Relaxed point defects in Ag4SnSe4 (Cmcm)

Each is one defect in a periodic cell, named by the atoms that it adds and removes. Nearby atoms may have rearranged, and its site needn't be the most stable one. Unless it was free, the lattice is the bulk crystal's, which may come from another functional.

One Ag vacancy (Ag23Se24Sn6, charge -1), loosely relaxed in r2SCAN+rVV10:
53
Lattice="11.0812 0 0 5.5406 4.6631 -8.7614 0 9.3262 8.7614" pbc="T T T"
Se 13.139 4.705 -6.661
Se 8.689 4.732 -6.484
Sn 10.932 5.972 -6.363
Ag 14.797 5.244 -4.753
Se 5.817 6.716 -4.552
Se 5.158 2.798 -4.193
Ag 7.318 4.25 -4.24
Se 10.84 7.384 -4.228
Ag 13.059 8.73 -4.141
Sn 11.092 3.264 -2.501
Se 13.373 4.528 -2.508
Se 7.79 9.411 -2.473
Sn 5.591 8.035 -2.366
Se 8.889 4.551 -2.151
Se 14.47 9.313 -2.04
Ag 12.202 6.833 -1.855
Ag 9.144 7.138 -1.883
Ag 6.385 2.298 -1.821
Ag 3.468 2.343 -1.336
Ag 7.001 11.7 -1.294
Ag 14.45 11.903 -1.159
Se 11.24 1.622 -0.52
Se 11.362 11.007 -0.509
Se 5.894 6.384 -0.406
Ag 3.33 5.581 -0.31
Ag 9.036 9.534 -0.157
Ag 8.679 0.866 -0.107
Ag 7.909 3.726 0.117
Ag 13.436 8.476 0.226
Se 10.907 7.596 0.342
Se 5.284 3.066 0.493
Se 5.315 12.486 0.493
Ag 9.325 12.277 0.572
Ag 1.996 2.207 1.311
Ag 10.155 2.522 1.782
Ag 4.519 7.062 1.806
Se 2.165 4.762 1.932
Ag 7.47 7.169 1.882
Ag 12.718 11.404 1.867
Se 7.805 9.763 2.129
Se 8.755 4.782 2.365
Sn 11.053 6.032 2.396
Sn 5.457 10.806 2.395
Se 3.305 9.342 2.502
Ag 3.702 5.024 3.999
Se 10.925 11.297 4.097
Se 5.858 6.495 4.182
Ag 9.278 9.01 4.159
Se 11.096 7.224 4.619
Ag 12.712 9.442 4.701
Sn 5.52 7.947 6.253
Se 7.69 9.362 6.32
Se 3.255 9.069 6.764

One interstitial Ag atom (Ag25Se24Sn6, charge +1), loosely relaxed in r2SCAN+rVV10:
55
Lattice="11.0812 0 0 5.5406 4.6631 -8.7614 0 9.3262 8.7614" pbc="T T T"
Se 13.172 4.765 -6.668
Se 8.806 4.625 -6.478
Sn 10.95 6.035 -6.281
Ag 14.544 6.953 -6.287
Ag 14.676 4.579 -4.522
Se 5.543 6.523 -4.472
Ag 13.017 8.799 -4.351
Se 5.614 2.805 -4.184
Ag 7.513 4.754 -4.214
Se 10.804 7.407 -4.147
Ag 3.475 2.358 -2.614
Se 7.747 9.39 -2.537
Sn 11.1 3.425 -2.367
Se 13.295 4.771 -2.278
Sn 5.57 7.982 -2.347
Se 14.383 9.162 -2.099
Se 8.901 4.681 -2.043
Ag 12.176 7.175 -1.767
Ag 6.177 11.468 -1.803
Ag 6.269 1.983 -1.604
Ag 9.124 7.264 -1.431
Ag 14.341 11.707 -1.186
Se 11.278 1.667 -0.499
Se 11.404 11.011 -0.492
Se 5.925 6.415 -0.338
Ag 8.877 10.038 -0.293
Ag 8.721 1.055 -0.117
Ag 3.413 5.593 -0.087
Ag 7.634 3.827 0.046
Ag 2.776 1.718 0.083
Ag 7.828 12.739 0.101
Ag 13.598 8.488 0.314
Se 5.106 3.007 0.492
Se 10.89 7.878 0.489
Se 5.193 12.417 0.512
Ag 13.075 11.414 1.541
Ag 10.129 11.689 1.781
Ag 0.684 2.701 1.858
Ag 7.556 7.106 1.89
Ag 4.663 7.202 1.878
Se 2.134 4.88 2.085
Se 7.782 9.674 2.069
Se 8.811 4.838 2.224
Sn 11.061 6.185 2.409
Sn 5.479 10.74 2.434
Se 3.275 9.354 2.655
Ag 3.833 5.018 4.045
Se 5.908 6.568 4.212
Ag 9.334 9.878 4.165
Se 11.457 11.412 4.224
Se 10.564 7.379 4.601
Ag 12.594 8.951 4.818
Sn 5.641 7.988 6.3
Se 7.867 9.33 6.368
Se 3.353 9.1 6.671

One interstitial Sn atom (Ag24Se24Sn7, charge +2), relaxed in r2SCAN+rVV10:
55
Lattice="11.0812 0 0 5.5406 4.6631 -8.7614 0 9.3262 8.7614" pbc="T T T"
Se 13.314 4.763 -6.633
Sn 11.091 6.004 -6.314
Se 8.805 4.758 -6.234
Ag 15.002 5.119 -4.674
Se 5.898 6.823 -4.637
Ag 9.187 9.35 -4.352
Se 11.14 7.4 -4.166
Ag 7.214 4.398 -4.078
Se 5.263 2.722 -4.048
Ag 8.654 6.804 -3.35
Sn 11.178 3.267 -2.538
Se 13.351 4.672 -2.525
Sn 5.387 7.974 -2.418
Se 14.273 9.222 -2.2
Se 7.66 9.257 -2.193
Se 8.941 4.508 -2.024
Ag 6.37 1.92 -1.694
Ag 6.43 11.656 -1.684
Ag 12.13 6.873 -1.616
Ag 3.456 2.515 -1.464
Ag 14.491 11.684 -1.152
Se 11.325 1.611 -0.565
Se 5.615 6.182 -0.582
Se 11.384 11.017 -0.443
Ag 8.774 0.706 -0.194
Ag 3.1 5.435 -0.17
Ag 8.82 10.528 -0.204
Sn 8.445 6.901 -0.145
Ag 7.837 3.456 0.147
Ag 13.648 8.629 0.213
Ag 7.841 13.248 0.242
Se 5.273 2.98 0.489
Se 11.074 7.83 0.576
Se 5.265 12.419 0.592
Ag 2.086 2.221 1.246
Ag 4.711 7.246 1.598
Ag 13.103 11.464 1.645
Ag 10.147 2.349 1.727
Ag 10.22 11.982 1.762
Se 7.708 9.568 2.003
Se 2.319 4.727 2.164
Se 8.96 4.789 2.171
Sn 11.258 6.049 2.439
Sn 5.468 10.741 2.542
Se 3.306 9.304 2.579
Ag 7.686 7.134 2.856
Ag 9.348 9.444 4.054
Se 11.328 11.184 4.108
Se 5.437 6.619 4.222
Ag 7.394 4.729 4.332
Se 10.737 7.184 4.651
Ag 1.688 8.785 4.748
Se 7.857 9.209 6.273
Sn 5.566 8.007 6.376
Se 3.332 9.236 6.705

Ag in place of one Se atom (Ag25Se23Sn6, charge +1), relaxed in r2SCAN+rVV10:
54
Lattice="11.0812 0 0 5.5406 4.6631 -8.7614 0 9.3262 8.7614" pbc="T T T"
Se 8.93 4.813 -6.586
Sn 11.199 6.119 -6.269
Se 13.521 5 -6.247
Ag 6.16 6.919 -5.344
Ag 7.383 4.404 -4.603
Se 5.393 2.875 -4.077
Ag 4.216 5.366 -4.134
Se 10.654 7.382 -4.138
Ag 12.791 8.822 -3.925
Sn 5.427 7.547 -2.664
Sn 11.111 3.373 -2.543
Se 7.698 8.964 -2.423
Se 8.786 4.538 -2.29
Se 13.383 4.682 -2.226
Se 14.571 9.189 -2.128
Ag 11.864 6.828 -1.816
Ag 7.083 2.335 -1.558
Ag 3.76 2.425 -1.623
Ag 6.327 11.06 -1.591
Ag 14.566 11.701 -1.242
Ag 9.017 7.035 -1.127
Se 11.152 1.626 -0.661
Se 11.272 10.971 -0.447
Se 5.508 6.479 -0.244
Ag 8.711 9.925 -0.167
Ag 8.588 0.326 0.033
Ag 13.615 8.061 0.028
Ag 7.992 12.86 -0.047
Ag 7.579 4.667 0.06
Ag 3.308 5.072 0.246
Se 5.413 2.995 0.446
Se 5.44 12.453 0.485
Se 10.984 7.71 0.567
Ag 2.172 2.037 0.799
Ag 9.676 2.811 1.051
Ag 12.905 11.938 1.429
Ag 7.38 7.034 1.721
Ag 9.917 11.645 1.813
Ag 4.342 7.192 2.111
Se 3.216 9.622 2.166
Se 7.727 9.58 2.261
Se 1.848 4.365 2.351
Se 8.716 4.726 2.499
Sn 10.952 6.041 2.526
Sn 5.477 10.841 2.487
Ag 3.626 5.087 4.13
Se 11.377 11.355 4.072
Se 5.773 6.534 4.239
Ag 1.932 8.987 4.318
Ag 9.476 9.553 4.271
Se 11.037 7.357 4.695
Sn 5.559 7.97 6.357
Se 7.83 9.251 6.365
Se 3.363 9.231 6.518

Ag in place of one Se atom (Ag25Se23Sn6, charge -1), relaxed in r2SCAN+rVV10:
54
Lattice="11.0812 0 0 5.5406 4.6631 -8.7614 0 9.3262 8.7614" pbc="T T T"
Se 13.364 4.803 -6.578
Se 8.862 4.615 -6.447
Sn 11.088 5.952 -6.387
Se 5.756 6.725 -4.603
Ag 14.328 5.992 -4.429
Se 5.301 2.958 -4.294
Ag 7.397 4.581 -4.257
Ag 12.887 8.729 -4.277
Se 10.83 7.196 -4.191
Se 7.871 9.232 -2.602
Sn 11.171 3.486 -2.479
Sn 5.641 7.925 -2.334
Ag 6.938 2.446 -2.219
Se 13.459 4.742 -2.226
Ag 3.752 2.467 -2.067
Se 8.935 4.731 -2.139
Se 14.393 8.998 -2.124
Ag 6.507 11.438 -1.912
Ag 14.686 11.567 -1.714
Ag 9.398 7.282 -1.373
Se 11.247 1.769 -0.535
Ag 12.372 6.252 -0.523
Se 11.323 10.898 -0.482
Se 5.608 6.221 -0.391
Ag 8.7 10.079 -0.29
Ag 8.561 1.207 -0.102
Ag 7.673 4.108 0.101
Ag 7.808 12.927 0.115
Se 5.413 2.688 0.196
Ag 13.341 8.818 0.247
Se 5.236 12.344 0.358
Ag 2.536 1.95 0.615
Ag 3.416 4.628 0.646
Se 10.853 7.786 0.785
Ag 10.142 3.06 1.369
Ag 7.272 7.005 1.515
Ag 12.98 11.582 1.535
Ag 10.024 11.635 1.748
Ag 4.2 7.063 1.806
Se 7.703 9.549 2.095
Se 8.673 4.911 2.423
Sn 5.472 10.802 2.393
Ag 1.643 3.732 2.591
Se 3.262 9.458 2.565
Sn 11.16 5.971 2.728
Ag 4.066 4.673 3.41
Se 5.77 6.593 4.129
Ag 9.162 9.955 4.23
Se 11.371 11.361 4.189
Se 10.621 7.582 4.714
Ag 1.692 8.996 4.798
Sn 5.617 7.909 6.311
Se 7.856 9.227 6.457
Se 3.427 9.191 6.708

Sn in place of one Ag atom (Ag23Se24Sn7, charge +1), relaxed in r2SCAN+rVV10:
54
Lattice="11.0812 0 0 5.5406 4.6631 -8.7614 0 9.3262 8.7614" pbc="T T T"
Se 8.984 4.752 -6.548
Se 13.387 4.792 -6.484
Sn 11.205 6.083 -6.328
Ag 7.455 5.432 -4.562
Se 5.416 6.944 -4.582
Se 5.771 3.059 -4.319
Ag 14.792 5.009 -4.213
Se 10.785 7.29 -4.121
Ag 12.945 8.703 -3.948
Ag 3.78 2.46 -2.717
Sn 10.912 3.222 -2.47
Se 7.86 9.157 -2.461
Se 8.69 4.499 -2.395
Sn 5.525 8.017 -2.286
Se 13.172 4.553 -2.181
Se 14.402 9.285 -1.888
Ag 6.587 2.339 -1.717
Ag 12.102 6.989 -1.698
Ag 6.384 11.279 -1.723
Ag 14.557 11.908 -1.454
Ag 9.117 6.95 -1.372
Se 10.983 1.592 -0.472
Se 11.44 11.001 -0.373
Se 5.796 6.439 -0.278
Ag 8.994 10.049 -0.32
Ag 8.399 0.563 -0.194
Ag 7.921 4.372 0.044
Ag 3.292 5.713 -0.044
Ag 7.946 12.759 0.105
Sn 2.636 2.275 0.254
Ag 13.407 8.502 0.419
Se 5.33 12.401 0.432
Se 5.469 3.129 0.526
Se 10.819 7.672 0.553
Ag 9.608 2.438 1.572
Ag 12.817 11.522 1.883
Se 2.13 4.532 2.008
Ag 7.536 7.048 2.049
Ag 4.592 7.23 1.987
Se 7.723 9.628 1.982
Ag 9.881 11.556 2.035
Sn 11.023 5.844 2.372
Se 8.68 4.717 2.496
Sn 5.477 10.822 2.456
Se 3.28 9.446 2.67
Ag 3.739 4.892 4.009
Ag 9.346 9.206 3.978
Se 5.797 6.467 4.27
Se 11.349 11.051 4.275
Se 10.874 7.128 4.584
Ag 1.833 8.614 4.86
Se 7.734 9.346 6.181
Sn 5.607 7.903 6.372
Se 3.459 9.275 6.745

Sn in place of one Ag atom (Ag23Se24Sn7, charge +2, atomic moments summing to 0.8 μB), loosely relaxed in r2SCAN+rVV10:
54
Lattice="11.0812 0 0 5.5406 4.6631 -8.7614 0 9.3262 8.7614" pbc="T T T"
Se 8.902 4.835 -6.64
Se 13.366 4.788 -6.501
Sn 11.189 6.088 -6.333
Ag 7.429 5.363 -4.587
Se 5.457 6.992 -4.601
Se 5.654 3.091 -4.271
Ag 14.748 5.161 -4.246
Se 10.794 7.273 -4.115
Ag 12.95 8.702 -3.962
Ag 3.783 2.428 -2.514
Sn 10.93 3.252 -2.484
Se 7.872 9.166 -2.468
Se 8.687 4.488 -2.406
Sn 5.542 8.012 -2.278
Se 13.197 4.573 -2.208
Se 14.422 9.3 -1.921
Ag 6.622 2.352 -1.747
Ag 12.085 6.982 -1.709
Ag 6.35 11.261 -1.74
Ag 14.566 11.898 -1.457
Ag 9.087 6.956 -1.361
Se 11.051 1.649 -0.432
Se 5.832 6.464 -0.256
Ag 9.046 9.989 -0.329
Se 11.455 11.011 -0.323
Ag 8.404 0.537 -0.202
Ag 7.886 4.374 0.035
Ag 3.311 5.769 -0.043
Ag 7.945 12.644 0.108
Sn 2.634 2.298 0.244
Ag 13.39 8.546 0.374
Se 5.435 3.111 0.488
Se 10.833 7.65 0.541
Se 5.326 12.424 0.451
Ag 9.56 2.409 1.592
Se 2.172 4.498 1.972
Ag 4.643 7.233 2.01
Se 7.714 9.693 1.977
Ag 12.795 11.505 1.962
Ag 9.847 11.607 2.051
Ag 7.591 7.12 2.175
Sn 11.037 5.801 2.339
Se 8.666 4.725 2.468
Sn 5.45 10.847 2.485
Se 3.281 9.422 2.646
Ag 9.326 9.127 3.947
Ag 3.752 4.878 4.003
Se 5.817 6.433 4.295
Se 11.278 11.034 4.273
Se 10.911 7.106 4.542
Ag 1.88 8.57 4.807
Se 7.76 9.339 6.17
Sn 5.635 7.885 6.397
Se 3.449 9.199 6.749
